Relaxed structures from a DFT study of these cases:
- a C dangling bond (backed by three Si) with added F near the interface of SiO2 on 4H-SiC(11-20)
- a C dangling bond (backed by three Si) near the interface of SiO2 on 4H-SiC(11-20)

They can include metastable forms and reference structures, such as a clean host or a free molecule. Learned potentials proposed many of the starting structures, and made any amorphous part.

A periodic cell (C80FH4O57Si106, charge +1), relaxed in r2SCAN:
248
Lattice="10.6618 0 0 0 10.0772 0 0.455 0.5969 26.1351" pbc="T T T"
C 8.104 2.118 0.511
Si 2.804 0.166 0.606
C 2.825 2.086 0.576
Si 6.342 7.631 0.648
C 6.416 9.526 0.602
Si 8.117 0.218 0.697
Si 1.022 2.638 0.748
Si 4.574 5.197 0.7
C 4.551 7.086 0.654
C 10.051 7.227 0.732
C 1.086 9.52 0.74
Si 6.331 2.731 0.75
C 0.932 4.537 0.759
C 6.338 4.603 0.799
Si 9.921 5.359 0.764
Si 1.175 7.677 0.873
Si 5.447 0.159 2.145
Si 9.02 2.732 2.116
Si 0.122 0.174 2.198
C 5.463 2.047 2.247
C 0.12 2.056 2.247
Si 3.7 2.679 2.167
C 3.686 4.564 2.226
C 7.269 7.114 2.212
Si 3.718 7.725 2.239
Si 9.044 7.775 2.216
C 3.672 9.628 2.188
C 9.012 9.661 2.219
C 9.028 4.624 2.253
Si 1.915 5.175 2.256
Si 7.25 5.23 2.287
C 1.98 7.046 2.365
Si 2.803 0.182 3.735
Si 8.12 0.195 3.741
C 2.798 2.073 3.736
C 8.134 2.086 3.709
C 6.353 9.621 3.716
Si 1.016 2.693 3.762
Si 6.353 2.688 3.766
C 1.015 4.559 3.783
C 6.35 4.58 3.798
Si 4.587 5.218 3.758
Si 9.906 5.213 3.787
C 4.608 7.118 3.774
C 9.913 7.115 3.776
Si 1.027 7.718 3.816
Si 6.379 7.74 3.753
C 1.026 9.616 3.76
Si 0.092 0.253 5.226
Si 5.471 0.171 5.275
C 0.126 2.125 5.312
C 5.474 2.064 5.309
Si 3.713 2.712 5.27
Si 8.997 2.702 5.276
C 3.716 4.581 5.299
C 8.999 4.57 5.308
Si 1.952 5.153 5.265
Si 7.229 5.217 5.323
C 1.94 7.033 5.311
C 7.253 7.114 5.305
Si 3.702 7.729 5.316
Si 9.029 7.727 5.305
C 3.675 9.631 5.296
C 9.017 9.628 5.298
Si 8.129 0.185 6.84
Si 2.877 0.321 6.823
C 8.133 2.078 6.84
C 2.832 2.174 6.833
C 9.866 7.023 6.849
C 4.586 7.103 6.844
Si 6.365 7.736 6.843
C 6.353 9.622 6.828
C 1.013 10.125 6.831
Si 1.021 2.745 6.87
Si 6.352 2.691 6.856
C 1.025 4.647 6.874
C 6.355 4.583 6.867
Si 4.585 5.208 6.857
Si 9.827 5.152 6.861
Si 1.036 7.051 6.889
F 1.144 8.695 7.229
C 5.474 2.056 8.4
C 10.771 2.188 8.445
Si 3.716 2.699 8.401
Si 8.983 2.719 8.41
C 3.732 4.558 8.412
C 8.995 4.583 8.415
Si 7.231 5.226 8.41
C 7.254 7.122 8.385
Si 3.694 7.709 8.38
Si 9.038 7.732 8.397
C 3.659 9.622 8.36
C 9.035 9.636 8.371
Si 5.463 10.241 8.382
Si 10.745 0.344 8.458
Si 1.966 5.112 8.5
C 1.967 6.944 8.481
C 2.788 2.069 9.911
C 8.118 2.065 9.94
C 6.364 4.582 9.949
Si 9.914 5.21 9.945
C 4.596 7.11 9.909
C 9.925 7.105 9.927
Si 1.033 7.716 9.94
Si 6.37 7.735 9.929
C 1.01 9.635 9.906
C 6.344 9.62 9.923
Si 8.12 10.249 9.93
Si 2.79 10.255 9.924
Si 1.013 2.707 10.007
Si 6.345 2.69 9.956
C 1.026 4.564 9.998
Si 4.596 5.215 9.955
Si 3.706 7.723 11.446
C 5.445 2.073 11.494
C 10.772 2.074 11.539
Si 3.67 2.687 11.456
Si 9.003 2.692 11.486
C 3.698 4.571 11.48
C 9.037 4.582 11.473
Si 1.934 5.222 11.518
Si 7.259 5.212 11.486
C 1.928 7.118 11.477
C 7.282 7.109 11.453
Si 9.051 7.738 11.477
C 3.676 9.612 11.459
C 9.006 9.623 11.461
Si 5.442 10.258 11.47
Si 10.783 10.254 11.492
C 2.737 2.041 12.931
C 4.649 7.043 12.914
C 8.084 2.051 13.011
C 6.38 4.576 13.036
Si 4.599 5.166 13.031
Si 9.951 5.236 12.996
C 9.954 7.118 13.018
Si 1.073 7.749 13.036
Si 6.384 7.744 12.972
C 0.999 9.623 13.021
C 6.304 9.635 12.999
Si 2.766 10.239 13.005
Si 8.082 10.232 13.004
Si 1.02 2.728 13.093
Si 6.331 2.694 13.06
C 1.082 4.627 13.077
Si 3.857 7.685 14.418
Si 3.568 2.599 14.463
Si 8.973 2.735 14.464
C 9.037 4.615 14.498
Si 7.287 5.305 14.52
C 7.261 7.164 14.516
Si 9.02 7.706 14.549
C 3.72 9.527 14.495
C 8.987 9.562 14.481
Si 10.696 10.222 14.532
C 5.356 2.043 14.585
C 10.719 2.041 14.61
C 3.725 4.503 14.611
Si 1.993 5.331 14.632
C 2.075 7.21 14.551
Si 5.448 10.226 14.601
H 8.494 9.941 15.385
H 2.862 2.082 15.649
O 4.758 7.264 15.749
O 3.058 9.484 15.82
O 5.466 2.695 15.899
O 6.435 5.008 15.879
O 0.959 5.057 15.855
Si 10.013 5.315 15.944
O 9.701 6.926 15.87
O 0.56 9.467 15.879
O 6.2 9.467 15.851
O 8.442 2.34 15.979
O 0.33 2.432 16.016
Si 4.987 4.289 16.017
Si 6.295 7.819 15.994
Si 1.784 8.41 15.984
Si 9.672 2.802 16.968
O 9.591 4.423 17.241
O 4.349 4.624 17.446
O 6.944 7.478 17.442
O 1.658 7.6 17.362
O 9.665 2.051 18.36
Si 7.169 8.119 18.93
Si 4.552 4.271 19.004
Si 1.735 7.783 18.965
O 8.614 8.866 18.975
O 5.86 9.054 19.148
O 3.317 8.014 19.223
O 4.012 2.794 19.281
O 6.122 4.318 19.363
O 0.639 8.914 19.363
O 3.698 10.415 19.622
O 1.397 6.463 19.848
Si 9.306 2.097 19.933
O 3.744 5.299 19.924
Si 4.409 9.013 19.858
Si 9.839 9.198 20.007
Si 3.297 1.735 20.238
O 1.708 1.999 20.236
O 7.753 2.432 20.171
O 7.199 7.08 20.162
O 9.688 0.647 20.486
O 10.159 3.197 20.746
Si 6.874 3.688 20.653
Si 2.459 5.695 20.813
Si 0.987 2.972 21.306
O 7.746 4.852 21.336
O 1.735 4.396 21.425
O 9.723 8.375 21.385
O 4.605 8.638 21.417
Si 7.178 6.335 21.597
O 3.709 1.778 21.799
O 5.798 3.248 21.755
O 3.016 6.608 22.037
O 5.658 6.34 22.171
Si 4.415 7.356 22.383
Si 4.995 2.2 22.658
O 1.012 2.281 22.785
O 8.109 6.984 22.753
Si 8.988 8.336 22.813
O 5.899 0.915 22.973
O 7.996 9.567 23.13
Si 7.191 0.655 23.904
O 8.079 2.019 23.919
O 4.425 7.887 23.91
O 4.538 2.886 24.039
O 10.045 3.773 24.043
O 10.137 8.268 23.962
Si 0.859 3.123 24.15
O 2.223 4.016 24.337
O 7.59 4.557 24.425
Si 8.644 3.301 24.724
Si 3.641 3.667 25.106
Si 3.967 8.353 25.368
Si 10.306 8.979 25.391
O 6.476 10.472 25.37
O 4.318 5.097 25.521
Si 7.768 5.799 25.482
O 7.449 7.423 25.458
O 0.977 9.95 25.515
O 3.875 9.993 25.475
O 9.158 10.115 25.521
O 0.759 2.446 25.628
H 6.013 2.88 25.729
O 9.377 5.658 25.666
O 2.48 7.741 25.702
H 1.909 5.526 26.018

A periodic cell (C80FH4O57Si106, charge +1), relaxed in r2SCAN:
248
Lattice="10.6618 0 0 0 10.0772 0 0.455 0.5969 26.1351" pbc="T T T"
C 8.128 2.099 0.504
Si 2.838 0.137 0.571
C 2.848 2.059 0.565
C 4.582 7.058 0.632
Si 6.372 7.608 0.632
C 6.452 9.504 0.581
Si 8.149 0.199 0.682
Si 1.044 2.615 0.742
Si 6.356 2.71 0.744
Si 4.597 5.17 0.691
C 10.078 7.205 0.713
C 1.116 9.492 0.691
C 0.954 4.509 0.754
C 6.362 4.581 0.793
Si 9.945 5.336 0.759
Si 1.205 7.647 0.838
Si 5.486 0.136 2.123
Si 0.157 0.151 2.143
Si 9.044 2.716 2.112
C 3.714 9.596 2.144
C 0.142 2.032 2.24
C 5.487 2.023 2.239
Si 3.722 2.65 2.156
C 3.708 4.531 2.217
C 7.3 7.093 2.197
Si 3.75 7.69 2.211
Si 9.074 7.757 2.202
C 9.048 9.645 2.204
C 9.05 4.606 2.251
Si 1.934 5.137 2.256
Si 7.272 5.21 2.283
C 2.011 7.007 2.325
Si 2.85 0.15 3.68
Si 8.161 0.19 3.726
C 2.816 2.039 3.719
C 8.157 2.081 3.709
C 4.648 7.074 3.739
Si 6.413 7.718 3.734
C 1.071 9.578 3.67
C 6.411 9.603 3.686
Si 1.032 2.656 3.768
Si 6.372 2.675 3.762
C 1.029 4.529 3.792
C 6.373 4.562 3.798
Si 4.601 5.177 3.755
Si 9.925 5.198 3.789
C 9.936 7.104 3.769
Si 1.064 7.681 3.764
Si 0.134 0.167 5.152
Si 5.539 0.161 5.235
C 3.8 9.585 5.191
C 0.137 2.038 5.323
C 5.484 2.052 5.303
Si 3.702 2.667 5.27
Si 9.021 2.695 5.286
C 3.711 4.547 5.305
C 9.03 4.581 5.327
Si 1.935 5.141 5.304
Si 7.248 5.208 5.326
C 1.975 7.014 5.265
C 7.266 7.107 5.304
Si 3.746 7.691 5.26
Si 9.037 7.731 5.301
C 9.033 9.627 5.304
C 1.29 9.424 6.367
Si 2.964 0.152 6.701
C 2.791 2.034 6.821
C 8.13 2.093 6.85
Si 4.575 5.208 6.85
C 4.585 7.107 6.836
Si 1.082 7.593 6.761
Si 6.364 7.74 6.837
C 6.363 9.631 6.832
Si 8.136 0.205 6.854
Si 1.005 2.659 6.88
Si 6.342 2.699 6.853
C 1.02 4.562 6.875
C 6.351 4.589 6.866
Si 9.902 5.215 6.865
C 9.926 7.13 6.854
F 0.9 9.866 7.776
C 5.444 2.084 8.4
Si 3.661 2.696 8.38
Si 8.954 2.764 8.417
C 3.671 4.59 8.392
C 8.995 4.632 8.409
Si 1.899 5.226 8.419
Si 7.219 5.244 8.406
C 1.892 7.148 8.395
C 7.238 7.138 8.389
Si 3.682 7.742 8.371
Si 9.02 7.752 8.411
C 3.646 9.632 8.361
Si 5.441 10.266 8.382
C 10.724 2.155 8.494
C 8.938 9.655 8.456
Si 10.509 0.381 8.88
C 2.754 2.1 9.919
C 6.332 4.612 9.948
Si 4.554 5.231 9.942
C 4.558 7.126 9.91
Si 6.335 7.752 9.932
Si 2.744 10.288 9.947
C 8.08 2.105 9.962
Si 6.304 2.724 9.963
Si 0.992 2.766 10.022
C 1.008 4.637 9.975
Si 9.887 5.252 9.954
C 9.892 7.146 9.952
Si 0.991 7.773 9.97
C 6.279 9.642 9.95
Si 8.022 10.284 9.999
C 0.946 9.678 10.133
C 5.409 2.104 11.507
Si 3.635 2.719 11.467
Si 8.964 2.738 11.513
C 3.665 4.6 11.483
C 9.003 4.623 11.484
Si 7.223 5.245 11.491
Si 1.904 5.26 11.518
C 7.244 7.143 11.464
C 1.897 7.151 11.49
Si 3.673 7.75 11.451
Si 9.013 7.776 11.501
C 3.632 9.641 11.479
C 8.957 9.668 11.519
Si 5.391 10.289 11.496
C 10.737 2.131 11.576
Si 10.738 10.306 11.649
C 2.701 2.075 12.945
C 4.612 7.076 12.925
C 8.049 2.09 13.04
C 6.346 4.61 13.044
Si 4.565 5.198 13.036
Si 9.918 5.274 13.011
C 9.919 7.158 13.039
Si 6.347 7.777 12.983
C 6.26 9.669 13.025
Si 2.729 10.272 13.038
Si 6.295 2.728 13.074
Si 0.987 2.774 13.125
C 1.051 4.668 13.086
Si 1.04 7.783 13.063
C 0.966 9.658 13.134
Si 8.036 10.27 13.056
Si 3.822 7.717 14.432
Si 3.535 2.633 14.476
Si 8.941 2.774 14.493
C 9.004 4.652 14.514
Si 7.254 5.339 14.528
C 7.227 7.199 14.524
C 3.686 9.559 14.519
C 8.948 9.601 14.534
C 5.321 2.076 14.6
C 10.69 2.079 14.649
C 3.692 4.537 14.621
Si 1.961 5.367 14.645
C 2.041 7.243 14.57
Si 8.984 7.742 14.573
Si 5.409 10.258 14.626
Si 10.661 10.257 14.626
H 8.444 9.959 15.44
H 2.828 2.118 15.664
O 4.724 7.295 15.763
O 3.005 9.526 15.83
O 5.435 2.73 15.911
O 6.401 5.043 15.886
O 0.924 5.09 15.864
O 9.667 6.961 15.89
O 6.165 9.498 15.873
O 8.411 2.383 16.009
O 0.301 2.483 16.05
Si 4.955 4.323 16.027
Si 9.979 5.351 15.962
Si 6.262 7.849 16.004
Si 1.747 8.435 16.012
O 0.509 9.489 15.973
Si 9.641 2.845 16.998
O 9.557 4.467 17.265
O 6.925 7.5 17.441
O 1.661 7.589 17.37
O 4.323 4.646 17.462
O 9.651 2.081 18.38
Si 7.167 8.136 18.928
Si 4.546 4.247 19.007
Si 1.746 7.765 18.973
O 8.618 8.873 18.965
O 4.039 2.75 19.248
O 3.335 7.976 19.222
O 5.86 9.074 19.157
O 6.118 4.303 19.355
O 0.653 8.902 19.366
O 3.644 10.381 19.617
O 1.4 6.446 19.853
Si 4.404 9.003 19.856
Si 9.299 2.088 19.954
O 3.726 5.238 19.955
Si 9.848 9.188 19.999
O 7.203 7.084 20.146
Si 3.296 1.722 20.221
O 1.715 2.03 20.224
O 7.744 2.409 20.191
O 9.702 0.636 20.482
Si 6.871 3.679 20.65
O 10.148 3.181 20.78
Si 2.449 5.677 20.832
Si 0.985 2.966 21.32
O 7.755 4.847 21.31
O 9.726 8.354 21.369
O 4.607 8.632 21.414
O 1.703 4.402 21.465
Si 7.182 6.327 21.575
O 3.726 1.761 21.777
O 5.796 3.256 21.758
O 3.018 6.603 22.039
O 5.658 6.317 22.133
Si 4.426 7.34 22.369
Si 5.006 2.185 22.646
O 8.104 6.972 22.737
O 1.034 2.249 22.786
Si 8.995 8.316 22.799
O 5.922 0.906 22.951
O 8.015 9.555 23.116
Si 7.21 0.644 23.887
O 8.101 2.004 23.908
O 4.471 7.856 23.896
O 10.145 8.236 23.944
O 4.547 2.852 24.034
O 10.07 3.751 24.037
Si 0.881 3.096 24.149
O 2.241 3.992 24.335
O 7.613 4.538 24.415
Si 8.668 3.282 24.718
Si 3.66 3.643 25.102
Si 3.999 8.325 25.347
O 7.481 7.4 25.445
Si 10.333 8.954 25.367
O 3.907 9.965 25.44
O 6.504 10.453 25.354
O 4.343 5.07 25.511
Si 7.793 5.776 25.477
O 1.017 9.911 25.464
O 9.2 10.104 25.507
O 0.779 2.417 25.625
H 6.037 2.86 25.721
O 9.401 5.628 25.663
O 2.512 7.709 25.668
H 1.934 5.503 26.018

A periodic cell (C80FH4O57Si106, net moment 1 μB), relaxed in r2SCAN:
248
Lattice="10.6618 0 0 0 10.0772 0 0.455 0.5969 26.1351" pbc="T T T"
C 8.12 2.105 0.499
Si 2.824 0.148 0.572
C 2.838 2.07 0.56
C 4.572 7.069 0.625
Si 6.364 7.615 0.634
C 6.44 9.51 0.585
Si 8.139 0.203 0.685
Si 6.347 2.716 0.745
Si 4.589 5.18 0.689
C 10.069 7.212 0.717
C 1.106 9.505 0.727
Si 1.036 2.626 0.751
C 0.95 4.522 0.758
C 6.354 4.587 0.79
Si 9.939 5.343 0.763
Si 1.194 7.661 0.862
Si 5.471 0.139 2.126
Si 9.038 2.721 2.116
C 3.699 9.606 2.128
Si 0.145 0.163 2.198
C 0.136 2.047 2.243
C 5.48 2.028 2.233
Si 3.715 2.66 2.157
C 3.703 4.542 2.209
C 9.045 4.611 2.248
C 7.292 7.097 2.192
Si 3.741 7.703 2.211
Si 9.067 7.762 2.21
C 9.035 9.649 2.2
Si 1.93 5.155 2.266
Si 7.266 5.213 2.284
C 2.004 7.025 2.346
Si 2.823 0.154 3.668
Si 8.155 0.185 3.733
C 2.81 2.046 3.707
C 8.153 2.079 3.702
C 4.634 7.083 3.73
Si 6.402 7.719 3.734
C 1.051 9.602 3.737
C 6.386 9.604 3.687
Si 1.031 2.672 3.774
Si 6.369 2.669 3.762
C 1.035 4.554 3.798
C 6.367 4.559 3.791
Si 4.596 5.185 3.753
Si 9.929 5.205 3.786
C 9.939 7.106 3.761
Si 1.058 7.712 3.8
Si 5.493 0.15 5.244
C 3.711 9.595 5.173
Si 0.165 0.163 5.292
C 5.48 2.046 5.298
C 0.148 2.054 5.31
Si 3.699 2.668 5.262
Si 9.037 2.688 5.276
C 3.698 4.548 5.285
C 9.038 4.574 5.316
Si 1.927 5.195 5.323
Si 7.261 5.196 5.315
C 1.938 7.094 5.331
C 7.284 7.09 5.278
Si 3.725 7.701 5.261
Si 9.05 7.727 5.294
C 9.059 9.618 5.27
Si 2.816 0.173 6.707
Si 8.183 0.166 6.808
C 2.801 2.058 6.81
C 8.151 2.06 6.826
Si 6.371 2.675 6.838
Si 4.6 5.155 6.821
C 4.633 7.016 6.763
C 9.923 7.11 6.848
Si 6.388 7.709 6.807
C 6.443 9.602 6.766
Si 1.027 2.689 6.851
C 1.031 4.573 6.861
C 6.378 4.554 6.852
Si 9.919 5.212 6.854
Si 1.044 7.726 6.862
C 1.038 9.621 6.866
C 4.008 9.493 7.813
Si 3.758 7.69 8.267
Si 5.556 10.255 8.308
Si 10.785 0.199 8.421
C 5.479 2.063 8.388
C 10.793 2.087 8.408
Si 3.687 2.644 8.37
Si 9.013 2.699 8.384
C 3.692 4.549 8.388
C 9.023 4.586 8.392
Si 1.918 5.213 8.395
Si 7.245 5.211 8.392
C 1.929 7.108 8.387
C 7.248 7.109 8.376
Si 9.024 7.737 8.385
C 9.011 9.628 8.391
F 3.054 9.053 9.55
C 2.774 2.05 9.942
C 8.116 2.079 9.935
Si 6.34 2.7 9.943
C 6.356 4.584 9.938
Si 4.581 5.214 9.926
Si 9.903 5.227 9.93
C 4.587 7.105 9.896
C 9.904 7.12 9.934
Si 6.348 7.736 9.914
Si 1.01 7.756 9.947
C 6.301 9.633 9.935
Si 8.094 10.26 9.939
Si 0.983 2.719 9.967
C 1.024 4.6 9.953
C 0.845 9.679 10.055
Si 2.546 0.271 10.367
C 5.433 2.099 11.502
Si 3.662 2.715 11.482
Si 8.976 2.721 11.485
C 3.682 4.591 11.478
C 9.015 4.607 11.47
Si 1.914 5.245 11.494
Si 7.236 5.229 11.475
C 1.91 7.143 11.484
C 7.252 7.125 11.458
Si 3.69 7.747 11.466
Si 9.02 7.754 11.479
C 8.921 9.64 11.514
Si 5.406 10.29 11.511
C 10.744 2.118 11.55
Si 10.661 10.297 11.569
C 3.646 9.667 11.714
C 4.623 7.066 12.939
C 2.707 2.078 12.97
C 8.06 2.073 13.024
C 6.359 4.598 13.038
Si 4.579 5.191 13.03
Si 9.929 5.262 12.989
C 9.929 7.144 13.025
Si 1.046 7.779 13.044
Si 6.358 7.764 12.977
C 6.265 9.655 13.044
Si 8.032 10.25 13.047
Si 6.311 2.717 13.068
Si 0.989 2.766 13.104
C 1.062 4.659 13.07
C 0.947 9.658 13.079
Si 2.718 10.28 13.188
Si 3.831 7.71 14.448
Si 3.548 2.638 14.488
Si 8.948 2.761 14.472
C 9.018 4.639 14.5
Si 7.269 5.326 14.514
C 7.243 7.183 14.518
C 8.953 9.585 14.528
C 5.334 2.067 14.6
C 10.692 2.065 14.628
C 3.707 4.535 14.62
Si 1.969 5.358 14.625
C 2.046 7.237 14.569
Si 8.997 7.728 14.555
C 3.671 9.555 14.646
Si 5.414 10.245 14.648
Si 10.658 10.244 14.58
H 8.45 9.941 15.434
H 2.85 2.117 15.68
O 0.937 5.071 15.849
O 4.75 7.26 15.762
O 5.439 2.727 15.915
O 6.426 5.027 15.882
Si 9.993 5.338 15.942
O 9.684 6.949 15.876
O 0.565 9.501 15.918
O 6.186 9.476 15.884
O 8.415 2.374 15.993
O 0.305 2.461 16.035
Si 4.97 4.325 16.018
Si 6.283 7.826 15.998
Si 1.752 8.4 16.032
O 3.079 9.419 15.99
Si 9.647 2.834 16.977
O 9.571 4.455 17.249
O 6.945 7.472 17.44
O 1.581 7.553 17.385
O 4.337 4.653 17.454
O 9.648 2.077 18.368
Si 7.167 8.115 18.924
Si 4.541 4.275 19.003
Si 1.712 7.768 18.977
O 8.608 8.874 18.971
O 5.852 9.041 19.143
O 3.298 8.011 19.197
O 3.986 2.802 19.272
O 6.112 4.305 19.359
O 0.635 8.917 19.376
O 3.698 10.413 19.597
Si 4.394 9.003 19.838
Si 9.298 2.1 19.941
O 3.74 5.304 19.93
O 1.386 6.46 19.881
Si 9.831 9.199 20.008
Si 3.292 1.726 20.227
O 1.7 1.977 20.238
O 7.744 2.424 20.183
O 7.211 7.074 20.15
O 9.682 0.648 20.484
Si 6.863 3.683 20.654
O 10.158 3.189 20.761
Si 2.456 5.682 20.828
Si 0.988 2.95 21.315
O 7.744 4.846 21.323
O 1.742 4.372 21.424
O 9.719 8.368 21.378
O 4.58 8.625 21.396
Si 7.182 6.331 21.587
O 3.718 1.756 21.783
O 5.783 3.252 21.751
O 5.658 6.334 22.143
O 3.014 6.591 22.051
Si 4.415 7.347 22.374
Si 4.997 2.186 22.653
O 8.112 6.975 22.741
O 1.024 2.257 22.789
Si 8.992 8.326 22.813
O 5.917 0.91 22.953
O 8.001 9.559 23.113
Si 7.204 0.649 23.897
O 8.091 2.012 23.904
O 4.446 7.877 23.892
O 4.536 2.864 24.03
O 10.058 3.756 24.028
O 10.146 8.256 23.951
Si 0.872 3.11 24.153
O 2.234 4.004 24.322
O 7.61 4.548 24.412
Si 8.659 3.288 24.724
Si 3.649 3.654 25.104
O 7.473 7.406 25.44
Si 3.982 8.341 25.353
Si 10.321 8.965 25.385
O 3.88 9.981 25.427
O 6.489 10.458 25.354
O 4.337 5.081 25.502
Si 7.788 5.782 25.481
O 0.987 9.941 25.501
O 9.171 10.104 25.498
O 0.77 2.437 25.626
H 6.032 2.871 25.717
O 9.398 5.636 25.66
O 2.495 7.729 25.679
H 1.932 5.516 26.023

A periodic cell (C80FH4O57Si106, charge +1), relaxed in r2SCAN:
248
Lattice="10.6618 0 0 0 10.0772 0 0.455 0.5969 26.1351" pbc="T T T"
C 8.124 2.098 0.501
Si 2.826 0.141 0.58
C 2.841 2.061 0.566
C 4.575 7.06 0.628
Si 6.366 7.607 0.629
C 6.442 9.503 0.581
Si 8.143 0.197 0.681
Si 1.039 2.618 0.748
Si 6.351 2.708 0.74
Si 4.592 5.171 0.687
C 10.073 7.204 0.717
C 1.11 9.496 0.731
C 0.953 4.514 0.76
C 6.357 4.58 0.789
Si 9.942 5.336 0.758
Si 1.197 7.652 0.861
Si 5.475 0.132 2.118
Si 9.041 2.714 2.11
C 3.703 9.597 2.147
Si 0.149 0.156 2.196
C 0.14 2.04 2.247
C 5.483 2.02 2.233
Si 3.718 2.651 2.156
C 3.704 4.533 2.213
C 9.048 4.604 2.248
C 7.295 7.089 2.191
Si 3.744 7.692 2.208
Si 9.071 7.755 2.204
C 9.04 9.642 2.201
Si 1.932 5.146 2.264
Si 7.27 5.206 2.277
C 2.007 7.017 2.349
Si 2.829 0.146 3.681
Si 8.16 0.18 3.725
C 2.813 2.035 3.718
C 8.155 2.073 3.704
Si 4.598 5.173 3.749
C 4.638 7.073 3.733
Si 6.407 7.709 3.727
C 1.058 9.594 3.743
C 6.39 9.595 3.682
Si 1.032 2.666 3.773
Si 6.372 2.664 3.754
C 1.037 4.547 3.802
C 6.369 4.552 3.791
Si 9.931 5.198 3.782
C 9.942 7.099 3.761
Si 1.06 7.703 3.797
Si 5.508 0.149 5.225
C 3.729 9.582 5.213
Si 0.163 0.161 5.283
C 5.482 2.039 5.295
C 0.148 2.051 5.317
Si 3.701 2.658 5.264
Si 9.035 2.684 5.273
C 3.697 4.537 5.29
C 9.04 4.568 5.318
Si 1.926 5.187 5.322
Si 7.264 5.185 5.309
C 1.941 7.087 5.336
C 7.29 7.08 5.275
Si 3.726 7.684 5.252
Si 9.055 7.72 5.289
C 9.062 9.611 5.268
Si 2.794 0.167 6.693
C 6.448 9.589 6.745
Si 8.194 0.165 6.8
C 2.802 2.043 6.831
C 8.146 2.056 6.828
Si 6.366 2.668 6.833
Si 4.603 5.136 6.815
C 4.643 7.004 6.753
Si 6.404 7.693 6.797
Si 1.02 2.687 6.857
C 6.377 4.546 6.853
C 1.032 4.575 6.869
Si 9.915 5.208 6.853
C 9.925 7.107 6.85
Si 1.042 7.723 6.857
C 1.037 9.616 6.863
C 3.951 9.426 7.906
Si 3.758 7.577 8.255
Si 5.61 10.236 8.264
Si 10.794 0.201 8.414
C 5.457 2.039 8.385
C 10.79 2.089 8.418
Si 3.671 2.654 8.389
Si 9.006 2.7 8.385
C 3.688 4.558 8.393
C 9.019 4.589 8.394
Si 1.909 5.21 8.406
Si 7.241 5.207 8.392
C 1.936 7.127 8.4
C 7.248 7.108 8.375
Si 9.028 7.739 8.384
C 9.019 9.63 8.388
F 3.46 9.682 9.331
C 8.104 2.083 9.933
Si 6.326 2.697 9.945
C 6.342 4.589 9.936
Si 4.57 5.219 9.94
Si 9.892 5.24 9.933
C 4.564 7.134 9.896
C 9.911 7.135 9.931
Si 6.35 7.74 9.911
C 6.298 9.633 9.915
Si 8.097 10.265 9.931
C 2.738 2.127 9.982
Si 0.96 2.755 9.979
C 1.008 4.624 9.959
Si 1.027 7.753 9.958
C 0.92 9.66 10.024
Si 2.511 0.372 10.424
C 5.415 2.104 11.5
C 10.736 2.117 11.548
Si 3.651 2.749 11.506
Si 8.965 2.725 11.487
C 3.676 4.615 11.492
C 9.009 4.612 11.469
Si 1.903 5.249 11.507
Si 7.229 5.231 11.478
C 1.9 7.142 11.492
C 7.246 7.129 11.451
Si 3.666 7.752 11.469
Si 9.019 7.756 11.478
C 8.931 9.643 11.496
Si 5.393 10.294 11.501
Si 10.673 10.292 11.56
C 3.611 9.658 11.683
C 4.616 7.082 12.932
C 2.7 2.08 12.978
C 8.052 2.079 13.021
C 6.351 4.604 13.037
Si 4.575 5.206 13.043
Si 9.92 5.265 12.995
C 9.921 7.148 13.023
Si 6.354 7.771 12.976
C 6.258 9.662 13.027
Si 8.031 10.259 13.038
Si 6.302 2.723 13.07
Si 0.98 2.768 13.112
C 1.053 4.661 13.074
Si 1.037 7.78 13.054
C 0.941 9.66 13.074
Si 2.71 10.278 13.192
Si 3.543 2.643 14.501
Si 8.939 2.766 14.476
C 9.01 4.643 14.5
Si 7.263 5.331 14.517
C 7.234 7.188 14.514
Si 3.825 7.716 14.45
C 8.943 9.589 14.518
C 5.33 2.072 14.6
C 10.682 2.069 14.629
C 3.701 4.542 14.624
Si 1.963 5.362 14.634
C 2.041 7.242 14.568
Si 8.988 7.731 14.556
C 3.67 9.559 14.64
Si 10.647 10.25 14.581
Si 5.412 10.252 14.647
H 8.438 9.949 15.422
H 2.844 2.121 15.691
O 4.746 7.264 15.757
O 5.433 2.731 15.912
O 6.42 5.032 15.881
O 0.928 5.075 15.851
Si 9.984 5.341 15.949
O 9.676 6.953 15.872
O 0.558 9.501 15.91
O 6.185 9.479 15.874
O 8.406 2.375 15.992
O 0.295 2.465 16.032
Si 4.966 4.329 16.03
Si 6.278 7.829 16.003
Si 1.748 8.405 16.038
O 3.072 9.429 15.98
Si 9.637 2.833 16.984
O 9.559 4.456 17.248
O 6.943 7.475 17.437
O 1.582 7.554 17.384
O 4.332 4.654 17.461
O 9.643 2.075 18.369
Si 7.165 8.115 18.928
Si 4.538 4.265 19.012
Si 1.714 7.762 18.982
O 8.609 8.867 18.967
O 5.848 9.04 19.138
O 3.302 7.997 19.193
O 3.997 2.783 19.261
O 6.109 4.305 19.362
O 0.636 8.912 19.372
O 3.681 10.399 19.599
Si 4.392 8.997 19.838
Si 9.293 2.092 19.946
O 3.728 5.282 19.941
O 1.384 6.453 19.882
Si 9.832 9.191 20.006
Si 3.291 1.72 20.224
O 1.702 1.988 20.233
O 7.739 2.418 20.182
O 7.206 7.073 20.153
O 9.68 0.639 20.482
Si 6.863 3.679 20.655
O 10.152 3.18 20.766
Si 2.448 5.676 20.837
Si 0.984 2.948 21.317
O 7.748 4.842 21.322
O 1.726 4.375 21.442
O 9.72 8.358 21.375
O 4.584 8.618 21.395
Si 7.182 6.325 21.588
O 3.72 1.753 21.779
O 5.786 3.251 21.757
O 5.66 6.327 22.148
O 3.014 6.588 22.054
Si 4.417 7.341 22.372
Si 4.998 2.179 22.649
O 8.113 6.966 22.745
O 1.026 2.246 22.789
Si 8.996 8.316 22.809
O 5.917 0.901 22.95
O 8.007 9.55 23.116
Si 7.204 0.64 23.889
O 8.094 2.002 23.905
O 4.45 7.873 23.893
O 10.151 8.247 23.949
O 4.539 2.848 24.035
O 10.063 3.749 24.033
Si 0.874 3.097 24.152
O 2.235 3.993 24.331
O 7.61 4.537 24.413
Si 8.662 3.28 24.717
Si 3.653 3.642 25.102
O 7.474 7.399 25.441
Si 3.986 8.333 25.351
Si 10.327 8.957 25.38
O 3.89 9.972 25.444
O 6.494 10.45 25.353
O 4.338 5.07 25.507
Si 7.79 5.775 25.474
O 0.996 9.93 25.505
O 9.18 10.097 25.502
O 0.772 2.425 25.63
H 6.033 2.858 25.716
O 9.399 5.63 25.66
O 2.501 7.72 25.684
H 1.935 5.506 26.024
